Relaxed structures from a DFT study of the aqueous cleavage of the Hf-N bond of Hf(OH)3-NH2 (a cluster model of the oxidised surface of a nitride of Hf) by HF; 3 further explicit waters

They can include metastable forms and fragments. Learned potentials proposed many of the starting structures.

The reactants' complex (1 F, 12 H, 1 Hf, 1 N and 6 O atoms, singlet), relaxed in B3LYP-D4 in a continuum of water:
21
pbc="F F F"
O 1.631 -0.729 -2.355
Hf 0.598 0.516 -1.157
O 1.918 2.024 -1.087
O -0.67 1.34 -2.477
N -0.415 1.516 0.746
F 0.353 -0.548 2.687
O -1.671 -1.738 1.654
O -1.109 -0.937 -0.773
O 1.485 -0.669 0.527
H 2.273 -1.41 -2.115
H 1.822 2.902 -0.697
H -1.95 -0.752 -1.219
H -1.429 1.592 0.627
H -0.26 0.97 1.606
H -0.072 2.463 0.926
H -1.523 1.007 -2.785
H -0.902 -1.327 2.15
H -1.338 -1.288 0.148
H 1.058 -0.668 1.476
H 1.787 -1.569 0.336
H -1.586 -2.695 1.78

The products' complex (1 F, 12 H, 1 Hf, 1 N and 6 O atoms, singlet), relaxed in B3LYP-D4 in a continuum of water:
21
pbc="F F F"
O 2.379 -0.141 1.986
Hf 0.42 -0.504 1.488
O 0.282 1.43 0.657
O -0.399 -0.133 3.306
N -0.683 1.69 -1.824
F 0.706 -2.497 1.767
O -1.094 -1.142 -1.978
O -1.457 -0.869 0.59
O 1.264 -1.071 -0.667
H 2.915 0.625 1.748
H 1.013 2.046 0.806
H -2.178 -0.243 0.746
H -0.291 1.638 -0.822
H -1.519 2.282 -1.852
H 0.021 2.082 -2.458
H 0.121 0.183 4.058
H -1.534 -1.895 -2.401
H -1.387 -1.125 -1.012
H 0.529 -1.22 -1.315
H 1.818 -1.867 -0.696
H -0.927 0.73 -2.129

An intermediate (1 F, 12 H, 1 Hf, 1 N and 6 O atoms, singlet), relaxed in B3LYP-D4 in a continuum of water:
21
pbc="F F F"
O 1.969 -0.518 0.18
Hf 0.265 -0.647 -0.971
O -0.922 -1.235 0.545
O 0.565 -2.423 -1.869
N -1.714 -0.415 -2.301
F 1.04 0.492 -2.454
O -0.543 1.685 2.335
O -0.437 1.447 -0.295
O 1.682 0.198 2.742
H 2.824 -0.254 -0.186
H -1.505 -0.772 1.159
H 0.135 -3.264 -1.666
H -2.373 -1.184 -2.153
H -1.51 -0.396 -3.304
H -2.224 0.448 -2.092
H 0.269 1.164 2.58
H -0.392 2.578 2.68
H 1.515 -0.61 3.25
H -0.494 1.605 0.696
H 1.823 -0.107 1.801
H 0.025 2.21 -0.676
